Relaxed crystal structures

K4CoH6 (Im-3m), relaxed in r2SCAN:
{"group": "Im-3m", "cell": {"a": 7.706}, "sites": [["K", "8c", 0.25, 0.25, 0.25], ["Co", "2a", 0, 0, 0], ["H", "12e", 0.2033, 0, 0]]}

ZrCoH3 (Cmcm), relaxed in r2SCAN:
{"group": "Cmcm", "cell": {"a": 3.496, "b": 10.508, "c": 4.349}, "sites": [["Zr", "4c", 0, 0.1319, 0.25], ["Co", "4c", 0, 0.4251, 0.25], ["H", "4c", 0, 0.9249, 0.25], ["H", "8f", 0, 0.3113, 0.5021]]}

Na3CoH6 (Fm-3m), relaxed in r2SCAN:
{"group": "Fm-3m", "cell": {"a": 7.306}, "sites": [["Na", "8c", 0.25, 0.25, 0.25], ["Na", "4b", 0.5, 0.5, 0.5], ["Co", "4a", 0, 0, 0], ["H", "24e", 0.2096, 0, 0]]}

CoH2 (Fm-3m), relaxed in r2SCAN:
{"group": "Fm-3m", "cell": {"a": 4.057}, "sites": [["Co", "4a", 0, 0, 0], ["H", "8c", 0.25, 0.25, 0.25]]}

TiCoH6 (F-43m), relaxed in r2SCAN:
{"group": "F-43m", "cell": {"a": 5.936}, "sites": [["Ti", "4c", 0.25, 0.25, 0.25], ["Co", "4a", 0, 0, 0], ["H", "24f", 0.2582, 0, 0]]}

TiCoH5 (P4/mmm), relaxed in r2SCAN:
{"group": "P4/mmm", "cell": {"a": 2.869, "c": 4.85}, "sites": [["Co", "1a", 0, 0, 0], ["Ti", "1d", 0.5, 0.5, 0.5], ["H", "4i", 0, 0.5, 0.2051], ["H", "1b", 0, 0, 0.5]]}

TiCoH6 (R-3m), relaxed in r2SCAN:
{"group": "R-3m", "cell": {"a": 5.553, "c": 5.283}, "sites": [["Ti", "3a", 0, 0, 0], ["Co", "3b", 0, 0, 0.5], ["H", "18h", 0.1236, 0.8764, 0.6885]]}

HfCoH6 (F-43m), relaxed in r2SCAN:
{"group": "F-43m", "cell": {"a": 6.15}, "sites": [["Hf", "4c", 0.25, 0.25, 0.25], ["Co", "4a", 0, 0, 0], ["H", "24f", 0.2519, 0, 0]]}

HfCoH7 (F-43m), relaxed in r2SCAN:
{"group": "F-43m", "cell": {"a": 6.222}, "sites": [["Hf", "4c", 0.25, 0.25, 0.25], ["Co", "4a", 0, 0, 0], ["H", "24f", 0.2463, 0, 0], ["H", "4b", 0.5, 0.5, 0.5]]}

Ti2CoH6 (Fm-3m), relaxed in r2SCAN:
{"group": "Fm-3m", "cell": {"a": 6.199}, "sites": [["Ti", "8c", 0.25, 0.25, 0.25], ["Co", "4a", 0, 0, 0], ["H", "24e", 0.2539, 0, 0]]}

TiCoH4 (I41/amd), relaxed in r2SCAN:
{"group": "I4_1/amd", "origin": 1, "cell": {"a": 4.234, "c": 8.654}, "sites": [["Co", "4a", 0, 0, 0], ["Ti", "4b", 0, 0, 0.5], ["H", "16f", 0.235, 0.25, 0.125]]}

CoAlH6 (R-3), relaxed in r2SCAN:
{"group": "R-3", "cell": {"a": 4.165, "c": 10.909}, "sites": [["Co", "3a", 0, 0, 0], ["Al", "3b", 0, 0, 0.5], ["H", "18f", 0.2998, 0.3068, 0.0779]]}

Ti3Co2H10 (I4/mmm), relaxed in r2SCAN:
{"group": "I4/mmm", "cell": {"a": 3.007, "c": 21.411}, "sites": [["Ti", "2a", 0, 0, 0], ["Ti", "4e", 0, 0, 0.1958], ["Co", "4e", 0, 0, 0.4041], ["H", "8g", 0, 0.5, 0.0552], ["H", "8g", 0, 0.5, 0.1419], ["H", "4d", 0, 0.5, 0.25]]}

KBH4 (P42/nmc), relaxed in r2SCAN:
{"group": "P4_2/nmc", "origin": 1, "cell": {"a": 4.678, "c": 6.558}, "sites": [["K", "2a", 0, 0, 0], ["B", "2b", 0, 0, 0.5], ["H", "8g", 0, 0.2137, 0.6076]]}

TiCoH4 (P4/nmm), relaxed in r2SCAN:
{"group": "P4/nmm", "origin": 2, "cell": {"a": 2.967, "c": 8.569}, "sites": [["Co", "2c", 0.25, 0.25, 0.1221], ["Ti", "2c", 0.25, 0.25, 0.6365], ["H", "2a", 0.75, 0.25, 0], ["H", "2b", 0.75, 0.25, 0.5], ["H", "4f", 0.75, 0.25, 0.2269]]}
